Relaxed structures from a DFT study of these cases:
- a 2-atom Ta cluster on bare AlN(10-10)
- a single Ta adatom on bare AlN(10-10)
- a 3-atom Ta cluster on bare AlN(10-10)
- a 4-atom Ta cluster on bare AlN(10-10)

They can include metastable forms and reference structures, such as a clean host or a free molecule. Learned potentials proposed many of the starting structures, and made any amorphous part.

A slab (Al48N48Ta3, net moment 1 μB), relaxed in r2SCAN+rVV10 with the first 48 atoms held:
99
Lattice="10.556 0 0 -4.6852 8.7729 0 0 0 27.4" pbc="T T F"
N 8.3 0.931 2
N 0.482 2.393 2
N 3.22 3.856 2
N 5.958 5.318 2
N -1.861 6.78 2
N 0.877 8.242 2
Al 1.306 0.851 2.201
Al 4.044 2.313 2.201
Al 6.782 3.775 2.201
Al -1.037 5.237 2.201
Al 1.701 6.699 2.201
Al 4.439 8.161 2.201
Al 6.656 0.716 2.763
N 3.024 0.928 2.84
Al -1.162 2.178 2.763
N 5.762 2.39 2.84
Al 1.576 3.64 2.763
N -2.057 3.853 2.84
Al 4.313 5.102 2.763
N 0.681 5.315 2.84
Al -3.505 6.564 2.763
N 3.419 6.777 2.84
Al -0.767 8.026 2.763
N -4.399 8.239 2.84
N 6.92 0.221 4.64
N -0.898 1.683 4.64
N 1.84 3.146 4.64
N 4.577 4.608 4.64
N -3.241 6.07 4.64
N -0.503 7.532 4.64
Al -0.01 0.019 4.68
Al 2.728 1.482 4.68
Al 5.466 2.944 4.68
Al -2.352 4.406 4.68
Al 0.386 5.868 4.68
Al 3.124 7.33 4.68
Al 5.277 0.003 5.512
N 1.644 0.218 5.535
Al 8.015 1.465 5.512
N 4.381 1.681 5.535
Al 0.197 2.927 5.512
N 7.119 3.143 5.535
Al 2.935 4.389 5.512
N -0.699 4.605 5.535
Al 5.672 5.852 5.512
N 2.039 6.067 5.535
Al -2.146 7.314 5.512
N 4.776 7.529 5.535
Al 1.354 0.73 7.327
N 8.286 0.952 7.336
Al 4.117 2.206 7.327
N 0.466 2.405 7.32
N 3.219 3.876 7.32
Al -0.989 5.124 7.338
N 5.949 5.341 7.336
Al 1.768 6.596 7.338
N -1.88 6.796 7.304
N 0.874 8.267 7.304
Al 6.84 3.656 7.367
Al 4.505 8.047 7.367
Al 1.554 3.681 8.143
Al 6.625 0.738 8.21
N 3.011 0.952 8.171
Al 9.374 2.209 8.197
N -2.067 3.878 8.243
Al 4.298 5.135 8.197
N 0.675 5.326 8.176
Al -3.506 6.602 8.21
N 3.404 6.799 8.244
Al -0.778 8.047 8.167
N 5.727 2.409 8.257
N -4.396 8.278 8.257
Al 2.728 1.482 9.927
N -0.481 7.491 9.895
N 6.927 0.215 10.026
N 1.841 3.142 9.975
Al 0.397 5.847 9.998
N 7.317 6.06 10.027
N -0.868 1.666 10.056
Al 5.466 2.884 10.137
Al 8.206 4.386 10.126
N 4.575 4.572 10.056
Al 3.139 7.318 10.126
Al -4.645 8.759 10.137
Al 7.955 1.571 10.692
Al 0.143 3.063 10.683
Al 2.851 4.51 10.683
Al 5.618 5.96 10.691
N 1.729 0.259 10.942
N 4.301 1.632 10.942
N 7.118 3.116 10.88
N -0.675 4.625 10.886
N 2.009 6.058 10.887
Al -2.114 7.297 10.882
N 4.8 7.515 10.88
Al 0.589 8.741 10.882
Ta 3.219 0.565 12.472
Ta -0.254 7.069 12.753
Ta -0.89 8.27 14.759

A slab (Al48N48Ta3, net moment 1 μB), relaxed in PBEsol with the first 48 atoms held:
99
Lattice="10.556 0 0 -4.6852 8.7729 0 0 0 27.4" pbc="T T F"
N 8.3 0.931 2
N 0.482 2.393 2
N 3.22 3.856 2
N 5.958 5.318 2
N -1.861 6.78 2
N 0.877 8.242 2
Al 1.306 0.851 2.201
Al 4.044 2.313 2.201
Al 6.782 3.775 2.201
Al -1.037 5.237 2.201
Al 1.701 6.699 2.201
Al 4.439 8.161 2.201
Al 6.656 0.716 2.763
N 3.024 0.928 2.84
Al -1.162 2.178 2.763
N 5.762 2.39 2.84
Al 1.576 3.64 2.763
N -2.057 3.853 2.84
Al 4.313 5.102 2.763
N 0.681 5.315 2.84
Al -3.505 6.564 2.763
N 3.419 6.777 2.84
Al -0.767 8.026 2.763
N -4.399 8.239 2.84
N 6.92 0.221 4.64
N -0.898 1.683 4.64
N 1.84 3.146 4.64
N 4.577 4.608 4.64
N -3.241 6.07 4.64
N -0.503 7.532 4.64
Al -0.01 0.019 4.68
Al 2.728 1.482 4.68
Al 5.466 2.944 4.68
Al -2.352 4.406 4.68
Al 0.386 5.868 4.68
Al 3.124 7.33 4.68
Al 5.277 0.003 5.512
N 1.644 0.218 5.535
Al 8.015 1.465 5.512
N 4.381 1.681 5.535
Al 0.197 2.927 5.512
N 7.119 3.143 5.535
Al 2.935 4.389 5.512
N -0.699 4.605 5.535
Al 5.672 5.852 5.512
N 2.039 6.067 5.535
Al -2.146 7.314 5.512
N 4.776 7.529 5.535
Al 1.329 0.733 7.314
Al 4.127 2.229 7.315
N 0.45 2.406 7.306
N 3.226 3.89 7.306
Al -1.007 5.115 7.32
Al 1.785 6.607 7.32
N -1.895 6.785 7.307
N 0.891 8.274 7.308
N 8.288 0.963 7.382
Al 6.848 3.659 7.393
N 5.938 5.345 7.382
Al 4.5 8.041 7.394
N 3.023 0.933 8.089
Al 1.555 3.677 8.138
N 0.669 5.337 8.118
Al -0.783 8.053 8.113
Al 6.627 0.732 8.265
Al -1.147 2.217 8.283
N 5.728 2.411 8.288
N -2.053 3.896 8.296
Al 4.272 5.112 8.281
Al -3.501 6.597 8.27
N 3.38 6.798 8.297
N -4.398 8.277 8.287
Al 2.701 1.497 9.791
Al 0.374 5.883 9.842
N 1.851 3.127 9.85
N -0.502 7.523 9.861
N 6.872 0.179 10.144
N -0.848 1.696 10.139
N 4.535 4.574 10.14
N -3.18 6.085 10.144
Al 5.481 2.922 10.156
Al -2.303 4.374 10.175
Al 3.125 7.271 10.173
Al -4.674 8.768 10.159
Al 7.971 1.556 10.749
Al 5.623 5.941 10.75
N 1.738 0.272 10.909
N 4.289 1.636 10.928
N 7.137 3.12 10.928
N -0.591 4.671 10.949
Al -2.026 7.389 10.947
N 4.786 7.504 10.927
Al 0.461 8.714 10.914
N 1.916 6.027 10.959
Al 0.382 2.876 11.076
Al 2.869 4.211 11.073
Ta 2.856 1.312 12.37
Ta 0.725 5.224 12.387
Ta 1.787 3.259 13.376

A slab (Al48N48Ta3, net moment 1 μB), relaxed in rev-vdW-DF2 with the first 48 atoms held:
99
Lattice="10.556 0 0 -4.6852 8.7729 0 0 0 27.4" pbc="T T F"
N 8.3 0.931 2
N 0.482 2.393 2
N 3.22 3.856 2
N 5.958 5.318 2
N -1.861 6.78 2
N 0.877 8.242 2
Al 1.306 0.851 2.201
Al 4.044 2.313 2.201
Al 6.782 3.775 2.201
Al -1.037 5.237 2.201
Al 1.701 6.699 2.201
Al 4.439 8.161 2.201
Al 6.656 0.716 2.763
N 3.024 0.928 2.84
Al -1.162 2.178 2.763
N 5.762 2.39 2.84
Al 1.576 3.64 2.763
N -2.057 3.853 2.84
Al 4.313 5.102 2.763
N 0.681 5.315 2.84
Al -3.505 6.564 2.763
N 3.419 6.777 2.84
Al -0.767 8.026 2.763
N -4.399 8.239 2.84
N 6.92 0.221 4.64
N -0.898 1.683 4.64
N 1.84 3.146 4.64
N 4.577 4.608 4.64
N -3.241 6.07 4.64
N -0.503 7.532 4.64
Al -0.01 0.019 4.68
Al 2.728 1.482 4.68
Al 5.466 2.944 4.68
Al -2.352 4.406 4.68
Al 0.386 5.868 4.68
Al 3.124 7.33 4.68
Al 5.277 0.003 5.512
N 1.644 0.218 5.535
Al 8.015 1.465 5.512
N 4.381 1.681 5.535
Al 0.197 2.927 5.512
N 7.119 3.143 5.535
Al 2.935 4.389 5.512
N -0.699 4.605 5.535
Al 5.672 5.852 5.512
N 2.039 6.067 5.535
Al -2.146 7.314 5.512
N 4.776 7.529 5.535
Al 1.331 0.731 7.321
Al 4.128 2.228 7.32
N 0.452 2.406 7.313
N 3.225 3.89 7.314
Al -1.007 5.114 7.327
Al 1.785 6.606 7.327
N -1.893 6.786 7.315
N 0.889 8.273 7.317
N 8.288 0.962 7.384
Al 6.847 3.659 7.396
N 5.938 5.345 7.383
Al 4.5 8.042 7.399
N 3.024 0.933 8.101
N 0.669 5.338 8.133
Al -0.783 8.05 8.138
Al 1.556 3.675 8.156
Al 6.629 0.733 8.274
Al -1.148 2.216 8.291
N 5.729 2.413 8.298
N -2.054 3.894 8.305
Al 4.274 5.114 8.289
Al -3.502 6.596 8.279
N 3.381 6.798 8.307
N -4.399 8.277 8.296
Al 2.701 1.496 9.806
N 1.85 3.129 9.877
Al 0.376 5.883 9.861
N -0.503 7.522 9.898
N 6.878 0.182 10.155
N -0.85 1.694 10.152
Al 5.48 2.927 10.17
Al -2.306 4.375 10.189
N 4.537 4.577 10.153
N -3.187 6.08 10.151
Al 3.125 7.272 10.192
Al -4.672 8.769 10.177
Al 7.974 1.552 10.789
Al 5.625 5.938 10.788
N 1.743 0.272 10.915
N 4.288 1.638 10.937
N 7.136 3.118 10.946
N 4.787 7.503 10.947
Al 0.474 8.725 10.937
N -0.589 4.66 10.96
N 1.919 6.02 10.976
Al -2.042 7.377 10.987
Al 0.37 2.881 11.09
Al 2.866 4.23 11.087
Ta 2.881 1.303 12.405
Ta 0.709 5.226 12.43
Ta 1.791 3.255 13.42

A slab (Al48N48Ta3, net moment 1 μB), relaxed in PBEsol with the first 48 atoms held:
99
Lattice="10.556 0 0 -4.6852 8.7729 0 0 0 27.4" pbc="T T F"
N 8.3 0.931 2
N 0.482 2.393 2
N 3.22 3.856 2
N 5.958 5.318 2
N -1.861 6.78 2
N 0.877 8.242 2
Al 1.306 0.851 2.201
Al 4.044 2.313 2.201
Al 6.782 3.775 2.201
Al -1.037 5.237 2.201
Al 1.701 6.699 2.201
Al 4.439 8.161 2.201
Al 6.656 0.716 2.763
N 3.024 0.928 2.84
Al -1.162 2.178 2.763
N 5.762 2.39 2.84
Al 1.576 3.64 2.763
N -2.057 3.853 2.84
Al 4.313 5.102 2.763
N 0.681 5.315 2.84
Al -3.505 6.564 2.763
N 3.419 6.777 2.84
Al -0.767 8.026 2.763
N -4.399 8.239 2.84
N 6.92 0.221 4.64
N -0.898 1.683 4.64
N 1.84 3.146 4.64
N 4.577 4.608 4.64
N -3.241 6.07 4.64
N -0.503 7.532 4.64
Al -0.01 0.019 4.68
Al 2.728 1.482 4.68
Al 5.466 2.944 4.68
Al -2.352 4.406 4.68
Al 0.386 5.868 4.68
Al 3.124 7.33 4.68
Al 5.277 0.003 5.512
N 1.644 0.218 5.535
Al 8.015 1.465 5.512
N 4.381 1.681 5.535
Al 0.197 2.927 5.512
N 7.119 3.143 5.535
Al 2.935 4.389 5.512
N -0.699 4.605 5.535
Al 5.672 5.852 5.512
N 2.039 6.067 5.535
Al -2.146 7.314 5.512
N 4.776 7.529 5.535
Al 1.351 0.733 7.334
N 8.297 0.96 7.348
Al 4.117 2.21 7.334
N 0.466 2.405 7.32
N 3.221 3.875 7.319
Al -0.992 5.119 7.337
N 5.934 5.338 7.349
Al 1.776 6.597 7.337
N -1.891 6.792 7.302
N 0.883 8.274 7.302
Al 6.839 3.655 7.381
Al 4.506 8.044 7.382
Al -0.783 8.054 8.138
Al 6.636 0.746 8.215
N 3.008 0.957 8.189
Al -1.16 2.212 8.235
Al 1.562 3.67 8.159
Al 4.282 5.118 8.24
N 0.681 5.317 8.155
Al -3.519 6.597 8.217
N 5.721 2.413 8.286
N -2.063 3.879 8.268
N 3.4 6.796 8.269
N -4.395 8.285 8.287
N -0.472 7.469 9.845
Al 0.413 5.822 9.948
N 6.951 0.219 10.03
Al 2.72 1.502 9.954
N 1.834 3.159 9.972
N 7.299 6.045 10.034
N -0.835 1.694 10.111
Al 8.213 4.378 10.147
N 4.53 4.562 10.113
Al 3.14 7.305 10.149
Al 5.459 2.885 10.175
Al -4.64 8.763 10.174
Al 7.973 1.579 10.714
Al 5.598 5.948 10.717
Al 0.185 3.088 10.843
Al -2.097 7.265 10.825
Al 0.6 8.718 10.813
N 7.116 3.12 10.922
Al 2.81 4.482 10.879
N -0.679 4.686 10.947
N 4.798 7.52 10.924
N 1.762 0.233 11.002
N 4.308 1.588 10.985
N 1.959 6.097 10.953
Ta 3.267 0.467 12.449
Ta -0.143 6.895 12.545
Ta -0.722 7.888 14.64

A slab (Al48N48Ta3, net moment 1 μB), relaxed in rev-vdW-DF2 with the first 48 atoms held:
99
Lattice="10.556 0 0 -4.6852 8.7729 0 0 0 27.4" pbc="T T F"
N 8.3 0.931 2
N 0.482 2.393 2
N 3.22 3.856 2
N 5.958 5.318 2
N -1.861 6.78 2
N 0.877 8.242 2
Al 1.306 0.851 2.201
Al 4.044 2.313 2.201
Al 6.782 3.775 2.201
Al -1.037 5.237 2.201
Al 1.701 6.699 2.201
Al 4.439 8.161 2.201
Al 6.656 0.716 2.763
N 3.024 0.928 2.84
Al -1.162 2.178 2.763
N 5.762 2.39 2.84
Al 1.576 3.64 2.763
N -2.057 3.853 2.84
Al 4.313 5.102 2.763
N 0.681 5.315 2.84
Al -3.505 6.564 2.763
N 3.419 6.777 2.84
Al -0.767 8.026 2.763
N -4.399 8.239 2.84
N 6.92 0.221 4.64
N -0.898 1.683 4.64
N 1.84 3.146 4.64
N 4.577 4.608 4.64
N -3.241 6.07 4.64
N -0.503 7.532 4.64
Al -0.01 0.019 4.68
Al 2.728 1.482 4.68
Al 5.466 2.944 4.68
Al -2.352 4.406 4.68
Al 0.386 5.868 4.68
Al 3.124 7.33 4.68
Al 5.277 0.003 5.512
N 1.644 0.218 5.535
Al 8.015 1.465 5.512
N 4.381 1.681 5.535
Al 0.197 2.927 5.512
N 7.119 3.143 5.535
Al 2.935 4.389 5.512
N -0.699 4.605 5.535
Al 5.672 5.852 5.512
N 2.039 6.067 5.535
Al -2.146 7.314 5.512
N 4.776 7.529 5.535
Al 1.351 0.733 7.338
Al 4.117 2.21 7.338
N 0.466 2.407 7.326
N 3.219 3.876 7.326
Al -0.991 5.118 7.346
Al 1.775 6.595 7.346
N -1.89 6.793 7.309
N 0.882 8.273 7.308
N 8.296 0.96 7.353
Al 6.839 3.655 7.386
N 5.936 5.338 7.355
Al 4.507 8.044 7.387
Al 6.636 0.743 8.229
N 3.009 0.954 8.195
Al -1.162 2.212 8.245
Al 1.559 3.675 8.175
N 0.677 5.323 8.178
Al -3.516 6.596 8.232
Al -0.78 8.049 8.154
N 5.722 2.412 8.295
N -2.066 3.879 8.277
Al 4.283 5.12 8.25
N 3.402 6.798 8.278
N -4.394 8.284 8.297
N -0.475 7.476 9.873
Al 2.718 1.501 9.954
N 1.837 3.156 9.99
Al 0.411 5.826 9.986
N 6.946 0.215 10.052
N -0.839 1.687 10.122
N 4.539 4.562 10.125
N 7.307 6.049 10.058
Al 5.461 2.887 10.188
Al 8.214 4.375 10.163
Al 3.143 7.302 10.165
Al -4.642 8.762 10.188
Al 7.975 1.568 10.753
Al 5.607 5.942 10.756
Al 0.186 3.073 10.867
N 7.118 3.114 10.94
Al 2.823 4.472 10.906
Al -2.088 7.266 10.868
N 4.802 7.516 10.942
Al 0.598 8.713 10.852
N 1.76 0.239 11.013
N 4.305 1.592 10.998
N -0.679 4.666 10.951
N 1.975 6.085 10.96
Ta 3.243 0.525 12.479
Ta -0.165 6.957 12.677
Ta -0.752 8.02 14.745

A slab (Al48N48Ta4, net moment 2 μB), relaxed in r2SCAN+rVV10 with the first 48 atoms held:
100
Lattice="10.556 0 0 -4.6852 8.7729 0 0 0 27.4" pbc="T T F"
N 8.3 0.931 2
N 0.482 2.393 2
N 3.22 3.856 2
N 5.958 5.318 2
N -1.861 6.78 2
N 0.877 8.242 2
Al 1.306 0.851 2.201
Al 4.044 2.313 2.201
Al 6.782 3.775 2.201
Al -1.037 5.237 2.201
Al 1.701 6.699 2.201
Al 4.439 8.161 2.201
Al 6.656 0.716 2.763
N 3.024 0.928 2.84
Al -1.162 2.178 2.763
N 5.762 2.39 2.84
Al 1.576 3.64 2.763
N -2.057 3.853 2.84
Al 4.313 5.102 2.763
N 0.681 5.315 2.84
Al -3.505 6.564 2.763
N 3.419 6.777 2.84
Al -0.767 8.026 2.763
N -4.399 8.239 2.84
N 6.92 0.221 4.64
N -0.898 1.683 4.64
N 1.84 3.146 4.64
N 4.577 4.608 4.64
N -3.241 6.07 4.64
N -0.503 7.532 4.64
Al -0.01 0.019 4.68
Al 2.728 1.482 4.68
Al 5.466 2.944 4.68
Al -2.352 4.406 4.68
Al 0.386 5.868 4.68
Al 3.124 7.33 4.68
Al 5.277 0.003 5.512
N 1.644 0.218 5.535
Al 8.015 1.465 5.512
N 4.381 1.681 5.535
Al 0.197 2.927 5.512
N 7.119 3.143 5.535
Al 2.935 4.389 5.512
N -0.699 4.605 5.535
Al 5.672 5.852 5.512
N 2.039 6.067 5.535
Al -2.146 7.314 5.512
N 4.776 7.529 5.535
Al 1.366 0.741 7.335
N 8.291 0.951 7.328
Al 4.103 2.204 7.334
N 0.469 2.412 7.305
N 3.216 3.879 7.306
Al -0.98 5.123 7.346
N 5.946 5.34 7.338
Al 1.762 6.587 7.346
N -1.876 6.794 7.32
Al 4.499 8.041 7.347
N 0.865 8.262 7.327
Al 6.845 3.665 7.352
Al 6.644 0.735 8.185
N 3.026 0.933 8.214
Al -1.174 2.228 8.186
N 5.745 2.401 8.23
Al 1.547 3.699 8.157
N -2.075 3.89 8.241
Al 4.281 5.136 8.2
N 0.656 5.359 8.211
Al -3.503 6.586 8.212
N 3.399 6.809 8.237
Al -0.785 8.029 8.188
N -4.398 8.255 8.216
N 1.857 3.134 9.886
N 6.916 0.19 10.05
Al 2.721 1.501 9.993
N 9.657 1.645 9.984
N 4.599 4.586 10.018
N -0.512 7.503 10.022
Al 5.822 8.746 10.03
Al 5.526 2.953 10.056
Al -2.295 4.374 10.142
Al 0.417 5.793 10.096
N -3.2 6.072 10.072
Al 3.131 7.26 10.128
Al 5.217 0.052 10.7
Al 7.968 1.572 10.666
Al 5.623 5.954 10.684
Al 0.207 2.925 10.813
Al 2.903 4.4 10.839
N 1.618 0.244 10.86
N 4.399 1.675 10.908
N 7.135 3.116 10.884
N -0.641 4.541 10.899
N 2.045 6.011 10.896
Al -2.155 7.387 10.888
N 4.792 7.506 10.874
Ta 1.549 0.998 12.806
Ta 3.705 2.228 12.835
Ta 1.477 3.673 13.052
Ta 2.238 2.38 15.032

A slab (Al48N48Ta4), relaxed in r2SCAN+rVV10 with the first 48 atoms held:
100
Lattice="10.556 0 0 -4.6852 8.7729 0 0 0 27.4" pbc="T T F"
N 8.3 0.931 2
N 0.482 2.393 2
N 3.22 3.856 2
N 5.958 5.318 2
N -1.861 6.78 2
N 0.877 8.242 2
Al 1.306 0.851 2.201
Al 4.044 2.313 2.201
Al 6.782 3.775 2.201
Al -1.037 5.237 2.201
Al 1.701 6.699 2.201
Al 4.439 8.161 2.201
Al 6.656 0.716 2.763
N 3.024 0.928 2.84
Al -1.162 2.178 2.763
N 5.762 2.39 2.84
Al 1.576 3.64 2.763
N -2.057 3.853 2.84
Al 4.313 5.102 2.763
N 0.681 5.315 2.84
Al -3.505 6.564 2.763
N 3.419 6.777 2.84
Al -0.767 8.026 2.763
N -4.399 8.239 2.84
N 6.92 0.221 4.64
N -0.898 1.683 4.64
N 1.84 3.146 4.64
N 4.577 4.608 4.64
N -3.241 6.07 4.64
N -0.503 7.532 4.64
Al -0.01 0.019 4.68
Al 2.728 1.482 4.68
Al 5.466 2.944 4.68
Al -2.352 4.406 4.68
Al 0.386 5.868 4.68
Al 3.124 7.33 4.68
Al 5.277 0.003 5.512
N 1.644 0.218 5.535
Al 8.015 1.465 5.512
N 4.381 1.681 5.535
Al 0.197 2.927 5.512
N 7.119 3.143 5.535
Al 2.935 4.389 5.512
N -0.699 4.605 5.535
Al 5.672 5.852 5.512
N 2.039 6.067 5.535
Al -2.146 7.314 5.512
N 4.776 7.529 5.535
Al 1.345 0.738 7.317
Al 4.116 2.217 7.317
N 0.465 2.411 7.315
N 3.214 3.879 7.316
Al -0.993 5.125 7.324
Al 1.771 6.6 7.324
N -1.884 6.793 7.303
N 0.88 8.269 7.304
N 8.283 0.955 7.356
Al 6.832 3.654 7.361
N 5.947 5.345 7.354
Al 4.51 8.053 7.363
N 3.015 0.946 8.135
Al 6.616 0.732 8.242
Al -1.159 2.207 8.231
Al 1.552 3.682 8.173
N -2.07 3.877 8.232
Al 4.287 5.117 8.229
N 0.671 5.334 8.155
Al -3.498 6.608 8.238
N 3.406 6.801 8.234
Al -0.778 8.048 8.154
N 5.723 2.406 8.266
N -4.391 8.281 8.265
Al 2.712 1.501 9.85
N 1.837 3.14 9.948
Al 0.384 5.877 9.922
N -0.489 7.507 9.873
N 6.892 0.201 10.09
N -0.85 1.67 10.069
Al 5.471 2.884 10.135
Al 8.157 4.368 10.052
N 4.566 4.561 10.065
N -3.211 6.08 10.081
Al 3.179 7.344 10.059
Al -4.646 8.757 10.138
Al 7.977 1.555 10.713
Al 5.62 5.936 10.712
N -0.691 4.621 10.795
N 2.027 6.06 10.8
N 1.748 0.254 10.941
N 4.29 1.623 10.944
N 7.128 3.106 10.884
N 4.803 7.503 10.884
Al 0.258 2.936 10.971
Al 2.898 4.336 10.954
Al -1.994 7.277 11.009
Al 0.539 8.615 11.019
Ta 3.07 0.872 12.37
Ta -0.589 4.966 12.74
Ta 1.634 6.095 12.751
Ta -0.517 7.57 13.414

A slab (Al48N48Ta4, net moment 2 μB), relaxed in r2SCAN+rVV10 with the first 48 atoms held:
100
Lattice="10.556 0 0 -4.6852 8.7729 0 0 0 27.4" pbc="T T F"
N 8.3 0.931 2
N 0.482 2.393 2
N 3.22 3.856 2
N 5.958 5.318 2
N -1.861 6.78 2
N 0.877 8.242 2
Al 1.306 0.851 2.201
Al 4.044 2.313 2.201
Al 6.782 3.775 2.201
Al -1.037 5.237 2.201
Al 1.701 6.699 2.201
Al 4.439 8.161 2.201
Al 6.656 0.716 2.763
N 3.024 0.928 2.84
Al -1.162 2.178 2.763
N 5.762 2.39 2.84
Al 1.576 3.64 2.763
N -2.057 3.853 2.84
Al 4.313 5.102 2.763
N 0.681 5.315 2.84
Al -3.505 6.564 2.763
N 3.419 6.777 2.84
Al -0.767 8.026 2.763
N -4.399 8.239 2.84
N 6.92 0.221 4.64
N -0.898 1.683 4.64
N 1.84 3.146 4.64
N 4.577 4.608 4.64
N -3.241 6.07 4.64
N -0.503 7.532 4.64
Al -0.01 0.019 4.68
Al 2.728 1.482 4.68
Al 5.466 2.944 4.68
Al -2.352 4.406 4.68
Al 0.386 5.868 4.68
Al 3.124 7.33 4.68
Al 5.277 0.003 5.512
N 1.644 0.218 5.535
Al 8.015 1.465 5.512
N 4.381 1.681 5.535
Al 0.197 2.927 5.512
N 7.119 3.143 5.535
Al 2.935 4.389 5.512
N -0.699 4.605 5.535
Al 5.672 5.852 5.512
N 2.039 6.067 5.535
Al -2.146 7.314 5.512
N 4.776 7.529 5.535
Al 1.363 0.738 7.343
N 8.288 0.953 7.335
Al 4.105 2.203 7.343
N 0.468 2.412 7.31
Al 6.841 3.66 7.348
N 3.212 3.877 7.31
Al -0.979 5.123 7.335
N 5.946 5.34 7.335
Al 1.764 6.588 7.335
N -1.873 6.796 7.321
Al 4.501 8.048 7.348
N 0.871 8.261 7.321
Al 6.63 0.751 8.194
N 3.014 0.948 8.2
Al -1.161 2.209 8.204
N 5.748 2.417 8.23
Al 1.561 3.668 8.176
N -2.063 3.879 8.225
Al 4.286 5.118 8.204
N 0.668 5.34 8.208
Al -3.52 6.605 8.193
N 3.4 6.797 8.225
Al -0.787 8.065 8.173
N -4.414 8.265 8.229
N 1.853 3.121 9.932
N 6.919 0.194 10.045
Al 2.744 1.454 10.05
N -0.878 1.665 10.028
N 4.582 4.581 10.028
Al 0.399 5.842 10.018
N -3.217 6.055 10.044
N -0.491 7.509 9.987
Al 5.481 2.909 10.107
Al 8.193 4.359 10.059
Al 3.168 7.314 10.058
Al -4.675 8.761 10.107
Al 7.968 1.574 10.673
Al 5.608 5.951 10.673
Al -2.178 7.429 10.746
Al 5.2 0.091 10.753
N 1.661 0.217 10.87
N 4.373 1.664 10.87
Al 0.252 2.908 10.872
N 7.137 3.122 10.878
Al 2.921 4.333 10.872
N -0.695 4.581 10.859
N 2.057 6.05 10.856
N 4.784 7.503 10.878
Ta -0.362 4.64 12.888
Ta 1.823 5.811 12.885
Ta 1.834 3.16 13.189
Ta 1.134 4.481 15.122

A slab (Al48N48Ta4, net moment 2 μB), relaxed in PBEsol with the first 48 atoms held:
100
Lattice="10.556 0 0 -4.6852 8.7729 0 0 0 27.4" pbc="T T F"
N 8.3 0.931 2
N 0.482 2.393 2
N 3.22 3.856 2
N 5.958 5.318 2
N -1.861 6.78 2
N 0.877 8.242 2
Al 1.306 0.851 2.201
Al 4.044 2.313 2.201
Al 6.782 3.775 2.201
Al -1.037 5.237 2.201
Al 1.701 6.699 2.201
Al 4.439 8.161 2.201
Al 6.656 0.716 2.763
N 3.024 0.928 2.84
Al -1.162 2.178 2.763
N 5.762 2.39 2.84
Al 1.576 3.64 2.763
N -2.057 3.853 2.84
Al 4.313 5.102 2.763
N 0.681 5.315 2.84
Al -3.505 6.564 2.763
N 3.419 6.777 2.84
Al -0.767 8.026 2.763
N -4.399 8.239 2.84
N 6.92 0.221 4.64
N -0.898 1.683 4.64
N 1.84 3.146 4.64
N 4.577 4.608 4.64
N -3.241 6.07 4.64
N -0.503 7.532 4.64
Al -0.01 0.019 4.68
Al 2.728 1.482 4.68
Al 5.466 2.944 4.68
Al -2.352 4.406 4.68
Al 0.386 5.868 4.68
Al 3.124 7.33 4.68
Al 5.277 0.003 5.512
N 1.644 0.218 5.535
Al 8.015 1.465 5.512
N 4.381 1.681 5.535
Al 0.197 2.927 5.512
N 7.119 3.143 5.535
Al 2.935 4.389 5.512
N -0.699 4.605 5.535
Al 5.672 5.852 5.512
N 2.039 6.067 5.535
Al -2.146 7.314 5.512
N 4.776 7.529 5.535
Al 1.343 0.737 7.32
Al 4.118 2.219 7.32
N 0.462 2.411 7.32
N 3.216 3.882 7.32
Al -0.995 5.123 7.33
Al 1.773 6.601 7.33
N -1.888 6.793 7.307
N 0.882 8.272 7.307
N 8.284 0.958 7.364
Al 6.833 3.654 7.369
N 5.944 5.346 7.364
Al 4.511 8.051 7.371
N 3.017 0.941 8.134
Al 1.551 3.686 8.176
N 0.669 5.338 8.159
Al -0.775 8.042 8.16
Al 6.618 0.731 8.256
Al -1.156 2.208 8.251
N 5.721 2.408 8.281
N -2.071 3.879 8.251
Al 4.285 5.114 8.251
Al -3.497 6.605 8.255
N 3.405 6.803 8.252
N -4.391 8.283 8.281
Al 2.713 1.506 9.846
N 1.84 3.144 9.949
Al 0.387 5.867 9.937
N -0.488 7.506 9.884
N 6.888 0.204 10.109
N -0.84 1.676 10.096
Al 5.471 2.881 10.149
Al 8.159 4.367 10.079
N 4.552 4.556 10.096
N -3.209 6.088 10.107
Al 3.18 7.344 10.082
Al -4.645 8.754 10.151
Al 7.98 1.559 10.733
Al 5.615 5.934 10.732
N -0.687 4.617 10.82
N 2.021 6.061 10.826
N 7.121 3.111 10.921
N 4.802 7.51 10.922
N 1.752 0.26 10.961
N 4.285 1.617 10.961
Al 0.282 2.937 11.008
Al 2.881 4.323 11.004
Al -1.978 7.266 11.042
Al 0.539 8.607 11.044
Ta 3.039 0.91 12.365
Ta -0.554 4.997 12.76
Ta 1.621 6.15 12.766
Ta -0.552 7.63 13.403
